Relaxed structures: P4/mmm MnIr(110) on Pm-3m TmTl(110)

3 cells of MnIr(110) on 2 of TmTl(110), with [1-10] along [001]; the film is strained by −2.9% and −3.9% in the plane and +3.7% along its normal. The learned potential PET-MAD placed the film on the substrate, for up to three pairs of terminations. DFT then relaxed up to 6 Å on each side of the interface, with the rest of the substrate held and the rest of the film rigid, and the same atoms of each slab alone.

The interface (18 Ir, 18 Mn, 10 Tl and 10 Tm atoms), relaxed in r2SCAN+rVV10:
56
Lattice="3.7073 0 0 0 10.4859 0 0 0 38.4" pbc="T T F"
Tl 1.846 2.63 7.413
Tl 1.846 7.873 7.413
Tm 3.699 0.01 7.513
Tm 3.699 5.253 7.513
Tl 1.852 0.009 10.22
Tm 3.704 2.627 10.239
Tl 1.852 5.252 10.22
Tm 3.704 7.87 10.239
Tm 0 0 12.917
Tl 1.854 2.622 12.917
Tm 0 5.243 12.917
Tl 1.854 7.865 12.917
Tl 1.861 0.178 15.526
Tl 1.854 5.366 15.522
Tm 0.094 8.006 15.56
Tm 0.026 2.766 15.657
Tl 1.912 8.093 18.072
Tm 3.464 0.353 18.358
Tl 1.549 2.86 18.376
Tm 3.455 5.356 18.357
Ir 3.306 2.883 20.599
Mn 1.444 1.097 20.685
Mn 1.444 4.669 20.678
Mn 1.394 8.128 20.724
Ir 3.267 6.43 20.776
Ir 3.267 9.825 20.788
Ir 1.431 2.886 22.631
Mn 3.276 1.149 22.673
Mn 3.276 4.622 22.668
Ir 1.411 6.382 22.712
Ir 1.411 9.873 22.716
Mn 3.267 8.127 22.792
Mn 1.42 1.152 24.674
Ir 3.279 2.887 24.662
Mn 1.42 4.622 24.673
Ir 3.271 6.365 24.704
Mn 1.417 8.129 24.71
Ir 3.271 9.893 24.705
Mn 3.274 1.14 26.671
Ir 1.42 2.887 26.671
Mn 3.274 4.635 26.671
Ir 1.42 6.383 26.671
Mn 3.274 8.13 26.671
Ir 1.42 9.878 26.671
Mn 1.42 1.14 28.672
Ir 3.274 2.887 28.672
Mn 1.42 4.635 28.672
Ir 3.274 6.383 28.672
Mn 1.42 8.13 28.672
Ir 3.274 9.878 28.672
Mn 3.274 1.14 30.673
Ir 1.42 2.887 30.673
Mn 3.274 4.635 30.673
Ir 1.42 6.383 30.673
Mn 3.274 8.13 30.673
Ir 1.42 9.878 30.673

The strained slab of P4/mmm MnIr(110) alone (18 Ir and 18 Mn atoms), relaxed in r2SCAN+rVV10:
36
Lattice="3.7073 0 0 0 10.4859 0 0 0 23.04" pbc="T T F"
Mn 1.391 1.237 6.481
Mn 1.391 4.732 6.481
Mn 1.391 8.227 6.481
Ir 3.245 2.984 6.613
Ir 3.245 6.48 6.613
Ir 3.245 9.975 6.613
Mn 3.245 1.237 8.563
Ir 1.391 2.985 8.56
Mn 3.245 4.732 8.563
Ir 1.391 6.48 8.56
Mn 3.245 8.227 8.563
Ir 1.391 9.975 8.56
Mn 1.391 1.237 10.538
Ir 3.245 2.985 10.545
Mn 1.391 4.732 10.538
Ir 3.245 6.48 10.545
Mn 1.391 8.227 10.538
Ir 3.245 9.975 10.545
Mn 3.245 1.237 12.521
Ir 1.391 2.985 12.521
Mn 3.245 4.732 12.521
Ir 1.391 6.48 12.521
Mn 3.245 8.227 12.521
Ir 1.391 9.975 12.521
Mn 1.391 1.237 14.522
Ir 3.245 2.985 14.522
Mn 1.391 4.732 14.522
Ir 3.245 6.48 14.522
Mn 1.391 8.227 14.522
Ir 3.245 9.975 14.522
Mn 3.245 1.237 16.523
Ir 1.391 2.985 16.523
Mn 3.245 4.732 16.523
Ir 1.391 6.48 16.523
Mn 3.245 8.227 16.523
Ir 1.391 9.975 16.523
